Relaxed structures from a DFT study of the reaction H(g) + H* → H2(g) (abstraction by a radical) at a surface In atom on H-covered InN(0001)

They can include metastable forms and reference structures, such as a clean host or a free molecule. Learned potentials proposed many of the starting structures, and made any amorphous part.

A slab (B3F9H18In48N48), relaxed in r2SCAN+rVV10 with the first 45 atoms held:
126
Lattice="12.2549 0 0 -6.1275 10.6131 0 0 0 27.5" pbc="T T F"
F 3.507 1.156 6
F 9.5 2.459 6
F -0.753 3.46 6
F -2.62 4.693 6
F 3.373 5.997 6
F 5.375 6.998 6
F 3.507 8.231 6
F -2.754 9.535 6
F -0.753 10.536 6
B 4.085 0 6.457
B -2.042 3.538 6.457
B 4.085 7.075 6.457
H 10.213 0 6.987
H 1.021 1.769 6.987
H 7.149 1.769 6.987
H 4.085 3.538 6.987
H 1.021 5.307 6.987
H 7.149 5.307 6.987
H -2.043 7.075 6.987
H -5.106 8.844 6.987
H 1.021 8.844 6.987
N 4.085 0 7.997
N 10.213 0 7.997
N 1.021 1.769 7.997
N 7.149 1.769 7.997
N -2.042 3.538 7.997
N 4.085 3.538 7.997
N 1.021 5.307 7.997
N 7.149 5.307 7.997
N -2.043 7.075 7.997
N 4.085 7.075 7.997
N -5.106 8.844 7.997
N 1.021 8.844 7.997
In 2.042 0 8.685
In 8.17 0 8.685
In -1.021 1.769 8.685
In 5.106 1.769 8.685
In 2.042 3.538 8.685
In 8.17 3.538 8.685
In -1.021 5.307 8.685
In 5.106 5.307 8.685
In -4.085 7.075 8.685
In 2.042 7.075 8.685
In -1.021 8.844 8.685
In 5.106 8.844 8.685
N 2.039 0 10.846
N 8.17 0 10.826
N -1.019 1.766 10.847
N 5.107 1.772 10.847
N 2.042 3.538 10.826
N 8.166 3.537 10.847
N -1.02 5.309 10.847
N 5.108 5.304 10.846
N -4.086 7.075 10.826
N 2.039 7.075 10.846
N -1.02 8.841 10.847
N 5.107 8.847 10.847
In 10.21 0 11.547
In 1.023 1.771 11.547
In 7.15 1.766 11.547
In 4.082 3.538 11.547
In 1.022 5.304 11.547
In 7.15 5.309 11.547
In -2.045 7.075 11.547
In -5.105 8.842 11.547
In 1.023 8.846 11.547
In 4.085 0 11.555
In -2.043 3.537 11.555
In 4.085 7.076 11.556
N 4.085 0 13.74
N 10.2 0 13.693
N 1.027 1.779 13.693
N 7.154 1.758 13.693
N -2.043 3.538 13.74
N 4.073 3.538 13.693
N 1.027 5.297 13.693
N 7.155 5.316 13.693
N -2.055 7.076 13.693
N 4.085 7.075 13.741
N -5.1 8.834 13.693
N 1.027 8.854 13.693
In 2.009 0 14.393
In -1.004 1.74 14.393
In 5.123 1.798 14.393
In 8.136 3.537 14.394
In -1.005 5.336 14.393
In 5.124 5.277 14.394
In 2.008 7.076 14.394
In -1.005 8.815 14.393
In 5.123 8.874 14.393
In 8.169 0 14.454
In 2.043 3.538 14.454
In -4.085 7.075 14.454
N 2.004 0 16.563
N 8.169 0 16.576
N -1.002 1.736 16.563
N 5.125 1.801 16.562
N 2.042 3.537 16.576
N 8.131 3.538 16.563
N -1.002 5.34 16.562
N 5.125 5.273 16.563
N -4.085 7.075 16.576
N 2.003 7.075 16.563
N -1.002 8.81 16.562
N 5.125 8.877 16.563
In 4.085 -0.001 16.892
In -2.043 3.538 16.891
In 4.085 7.075 16.892
In 10.189 0 17.404
In 7.159 1.75 17.405
In 1.032 1.788 17.405
In 4.062 3.537 17.404
In 1.032 5.287 17.405
In 7.16 5.326 17.405
In -2.065 7.075 17.405
In -5.095 8.825 17.405
In 1.032 8.864 17.405
H 10.238 0.001 19.133
H 1.013 1.747 19.134
H 7.138 1.789 19.134
H 4.11 3.537 19.133
H 1.01 5.33 19.135
H 7.139 5.287 19.134
H -2.019 7.077 19.134
H 1.012 8.823 19.134
H -5.119 8.864 19.134

A slab (B3F9H17In48N48), relaxed in r2SCAN+rVV10 with the first 45 atoms held:
125
Lattice="12.2549 0 0 -6.1275 10.6131 0 0 0 27.5" pbc="T T F"
F 3.507 1.156 6
F 9.5 2.459 6
F -0.753 3.46 6
F -2.62 4.693 6
F 3.373 5.997 6
F 5.375 6.998 6
F 3.507 8.231 6
F -2.754 9.535 6
F -0.753 10.536 6
B 4.085 0 6.457
B -2.042 3.538 6.457
B 4.085 7.075 6.457
H 10.213 0 6.987
H 1.021 1.769 6.987
H 7.149 1.769 6.987
H 4.085 3.538 6.987
H 1.021 5.307 6.987
H 7.149 5.307 6.987
H -2.043 7.075 6.987
H -5.106 8.844 6.987
H 1.021 8.844 6.987
N 4.085 0 7.997
N 10.213 0 7.997
N 1.021 1.769 7.997
N 7.149 1.769 7.997
N -2.042 3.538 7.997
N 4.085 3.538 7.997
N 1.021 5.307 7.997
N 7.149 5.307 7.997
N -2.043 7.075 7.997
N 4.085 7.075 7.997
N -5.106 8.844 7.997
N 1.021 8.844 7.997
In 2.042 0 8.685
In 8.17 0 8.685
In -1.021 1.769 8.685
In 5.106 1.769 8.685
In 2.042 3.538 8.685
In 8.17 3.538 8.685
In -1.021 5.307 8.685
In 5.106 5.307 8.685
In -4.085 7.075 8.685
In 2.042 7.075 8.685
In -1.021 8.844 8.685
In 5.106 8.844 8.685
N 8.17 0 10.826
N 11.231 1.767 10.848
N 2.046 3.537 10.838
N 8.171 3.538 10.849
N -1.024 5.31 10.848
N -4.082 7.077 10.827
N 2.038 7.079 10.847
N -1.017 8.839 10.848
N 5.108 8.851 10.849
N -4.091 10.61 10.848
N 5.107 1.775 10.862
N 5.107 5.301 10.861
In 10.208 0.001 11.546
In 1.017 1.765 11.533
In 7.159 1.766 11.537
In 1.017 5.31 11.533
In 7.159 5.31 11.538
In -2.046 7.076 11.546
In 4.082 7.083 11.544
In 1.023 8.85 11.546
In 7.15 8.838 11.546
In -2.045 10.605 11.544
In -2.041 3.538 11.559
In 4.081 3.539 11.566
N 10.199 -0.001 13.698
N 1.013 1.761 13.686
N 7.173 1.755 13.693
N 1.013 5.309 13.688
N 7.172 5.319 13.693
N -2.057 7.075 13.699
N 4.078 7.09 13.741
N 7.154 8.828 13.699
N 1.029 8.857 13.699
N -2.048 10.594 13.743
N -2.041 3.536 13.755
N 4.074 3.536 13.762
In 5.146 1.751 14.337
In 5.146 5.322 14.342
In 11.242 1.735 14.398
In 1.986 3.536 14.389
In 8.14 3.537 14.398
In -1.015 5.339 14.398
In 2.004 7.078 14.39
In -0.999 8.804 14.394
In 5.127 8.882 14.393
In -4.122 10.607 14.39
In -4.079 7.08 14.458
In 2.049 10.607 14.459
N 1.999 0 16.568
N 8.176 0.002 16.588
N -0.996 1.734 16.577
N 5.147 1.762 16.568
N 1.993 3.538 16.561
N 8.138 3.537 16.578
N -0.998 5.342 16.578
N 5.149 5.315 16.57
N -4.081 7.075 16.587
N 2.001 7.076 16.568
N -0.995 8.805 16.572
N 5.133 8.886 16.572
In -2.033 3.537 16.907
In 4.06 3.538 16.893
In 4.071 7.109 16.907
In -2.057 10.58 16.908
In 10.195 0.001 17.421
In 7.192 1.749 17.423
In 1.018 1.762 17.421
In 1.019 5.314 17.418
In 7.195 5.327 17.424
In -2.06 7.076 17.418
In 7.16 8.82 17.416
In 1.033 8.87 17.416
H 1.07 5.278 19.15
H 1.016 8.813 19.148
H -5.11 8.872 19.148
H 10.235 0.012 19.154
H 1.07 1.791 19.153
H 7.076 1.806 19.153
H 7.085 5.26 19.154
H -2.019 7.069 19.152
